Relaxed crystal structures

CsNi4Sb2 (R-3m), relaxed in r2SCAN:
{"group": "R-3m", "cell": {"a": 4.079, "c": 29.991}, "sites": [["Cs", "3a", 0, 0, 0], ["Ni", "6c", 0, 0, 0.1508], ["Ni", "6c", 0, 0, 0.461], ["Sb", "6c", 0, 0, 0.235]]}
